Relaxed structures from a DFT study of C on Al's site next to Zn on Al's site in Al2O3 (R-3c)

They can include metastable forms, forms that only their symmetry keeps from distorting, and reference structures, such as a clean host or a free molecule. Many lattices were held, and may come from another functional. Learned potentials proposed many of the starting structures, and made any amorphous part.

A supercell with the defect (74 Al, 1 C, 114 O and 1 Zn atoms), relaxed in r2SCAN:
190
Lattice="4.7596 10.9917 -4.3321 7.1393 -9.6178 -4.3321 -11.8989 -1.374 -4.3321" pbc="T T T"
Al -0.006 -0.007 -11.073
Al -0.016 -2.742 -10.575
Al -2.38 1.357 -10.574
Al 2.371 1.378 -10.589
O -0.907 -4.163 -9.794
O -3.105 -2.871 -9.766
O -0.721 -1.252 -9.768
O -3.318 0 -9.762
O -0.7 1.299 -9.795
O 1.656 2.88 -9.753
O -0.914 4.138 -9.751
O -3.099 5.391 -9.753
O -3.121 -5.386 -9.743
O 1.647 -2.864 -9.745
O 4.016 -1.273 -9.739
O 1.463 0.002 -9.742
O 6.204 -0.004 -9.735
O 4.003 1.258 -9.718
O -3.103 2.859 -9.736
Al -4.763 -5.482 -8.9
Al 0.003 -5.517 -8.926
Al 2.37 -1.379 -8.904
Al 7.132 -1.367 -8.898
Al -4.759 2.741 -8.904
Al 4.773 2.74 -8.91
Al 0.005 2.757 -8.921
Al -2.368 6.87 -8.916
Al -2.383 -1.374 -8.739
Al -2.369 -4.12 -8.452
Al -0.003 0.008 -8.457
Al -4.761 -8.237 -8.405
Al 2.383 -4.135 -8.436
Al -4.77 -0.015 -8.445
Al 4.753 0 -8.412
Al 9.513 0.002 -8.387
Al -2.373 4.127 -8.43
Al 2.39 4.108 -8.427
Al -4.757 8.238 -8.422
O -1.59 -2.709 -7.693
O -3.938 -1.402 -7.701
O -1.608 -0.025 -7.706
O -3.835 -9.619 -7.588
O -1.655 -8.357 -7.582
O -6.411 -8.347 -7.583
O 0.738 -6.766 -7.58
O -4.027 -6.743 -7.573
O -6.219 -5.479 -7.58
O -1.448 -5.504 -7.586
O 3.313 -5.509 -7.595
O 0.746 -4.264 -7.591
O -4.016 -4.207 -7.554
O 5.48 -4.222 -7.585
O -6.469 -2.65 -7.62
O 3.084 -2.647 -7.579
O 7.859 -2.641 -7.587
O 0.887 -1.375 -7.554
O 5.669 -1.381 -7.589
O 10.449 -1.375 -7.586
O -6.433 -0.118 -7.584
O 3.09 -0.12 -7.572
O 7.859 -0.116 -7.583
O 0.734 1.504 -7.59
O 5.483 1.491 -7.582
O 10.249 1.492 -7.587
O 3.301 2.749 -7.576
O -6.213 2.754 -7.606
O -1.441 2.773 -7.582
O 8.061 2.753 -7.58
O -4.013 3.996 -7.572
O 0.739 4.03 -7.588
O 5.493 4.007 -7.58
O -6.402 5.607 -7.592
O -1.642 5.618 -7.593
O 3.123 5.598 -7.569
O -3.843 6.856 -7.586
O 0.949 6.903 -7.623
O -6.404 8.131 -7.59
O -1.694 8.133 -7.568
O -4.043 9.722 -7.577
O -4.017 1.446 -7.54
Al -4.808 -2.69 -6.864
Al -2.367 -6.866 -6.751
Al -0.052 -2.804 -6.84
Al 4.746 -2.734 -6.75
Al -2.302 1.334 -6.827
Al 0.008 5.512 -6.754
Al -7.128 -6.871 -6.744
Al 2.389 -6.882 -6.735
Al 9.513 -2.736 -6.74
Al -7.143 1.387 -6.741
Al 2.37 1.377 -6.748
Al 7.144 1.371 -6.737
Al -4.767 5.488 -6.745
Al 4.772 5.469 -6.716
Al -2.407 9.63 -6.709
Al 2.373 -9.631 -6.312
Al -4.738 -5.477 -6.254
Al 0.01 -5.514 -6.274
Al -7.156 -1.381 -6.269
Al 2.34 -1.374 -6.264
Al -4.748 2.735 -6.265
Al 4.758 2.738 -6.259
Al -9.523 2.761 -6.255
Al 0.005 2.761 -6.268
Al -2.391 6.868 -6.258
Al 7.149 6.862 -6.256
Al 4.762 -5.482 -6.25
Al 7.147 -1.366 -6.246
Al 2.394 6.871 -6.221
O -5.502 -1.632 -5.467
O -2.895 -0.274 -5.452
O 6.358 0.115 -5.463
O -5.759 1.473 -5.453
O 4.028 -9.738 -5.398
O 1.663 -8.129 -5.413
O 6.406 -8.121 -5.41
O -0.913 -6.87 -5.411
O 3.847 -6.853 -5.406
O -3.082 -5.574 -5.414
O 1.653 -5.6 -5.419
O 6.411 -5.593 -5.405
O -5.41 -4.001 -5.397
O -0.716 -4.002 -5.409
O 4.011 -4.006 -5.423
O -8.07 -2.762 -5.425
O 1.372 -2.717 -5.407
O 6.204 -2.744 -5.415
O -2.984 -2.513 -5.367
O -10.252 -1.488 -5.423
O 3.992 -1.492 -5.43
C -2.307 -1.406 -5.421
O -0.988 -1.435 -5.362
O -7.868 0.096 -5.411
O 1.607 0.11 -5.414
O -10.444 1.379 -5.412
O -0.933 1.373 -5.403
O 3.813 1.37 -5.419
O -3.098 2.523 -5.398
O -7.9 2.64 -5.418
O 1.641 2.641 -5.411
O 6.402 2.64 -5.409
O -5.473 4.23 -5.426
O -0.735 4.234 -5.42
O 4.029 4.228 -5.417
O -3.296 5.48 -5.423
O 1.454 5.498 -5.429
O 6.229 5.493 -5.415
O -0.724 6.764 -5.436
O 4.043 6.751 -5.408
O 1.668 8.337 -5.382
O 6.402 8.354 -5.434
O 3.844 9.62 -5.406
Zn -4.794 -0.001 -4.703
Al 4.75 -8.243 -4.562
Al 2.371 -4.127 -4.579
Al -9.516 0.001 -4.568
Al 4.739 -0.008 -4.593
Al -2.378 4.117 -4.577
Al 2.378 4.127 -4.57
Al 4.764 8.243 -4.558
Al -2.31 -4.169 -4.514
Al 0.01 0.079 -4.513
Al 2.385 -6.874 -4.09
Al 4.735 -2.758 -4.112
Al -7.124 1.356 -4.085
Al 2.386 1.388 -4.091
Al -0.007 5.503 -4.093
Al 4.76 5.498 -4.083
Al 0.038 -2.812 -4.036
Al -4.843 -2.715 -4.03
Al -2.35 1.444 -3.997
O 3.082 -2.861 -3.268
O 0.695 -1.259 -3.28
O 3.273 -0.002 -3.256
O 3.103 2.864 -3.251
O 0.919 4.131 -3.25
O 3.098 5.387 -3.264
O 3.116 -5.383 -3.248
O 0.933 -4.155 -3.238
O -1.606 -2.868 -3.212
O -4.009 -1.347 -3.171
O -6.278 0.01 -3.17
O -1.466 0.016 -3.23
O -3.963 1.276 -3.2
O 0.728 1.277 -3.234
O -1.619 2.897 -3.232
Al 2.366 -1.375 -2.412
Al 0.019 2.772 -2.377
Al -2.384 -1.383 -2.336
Al -0.008 0.01 -1.887
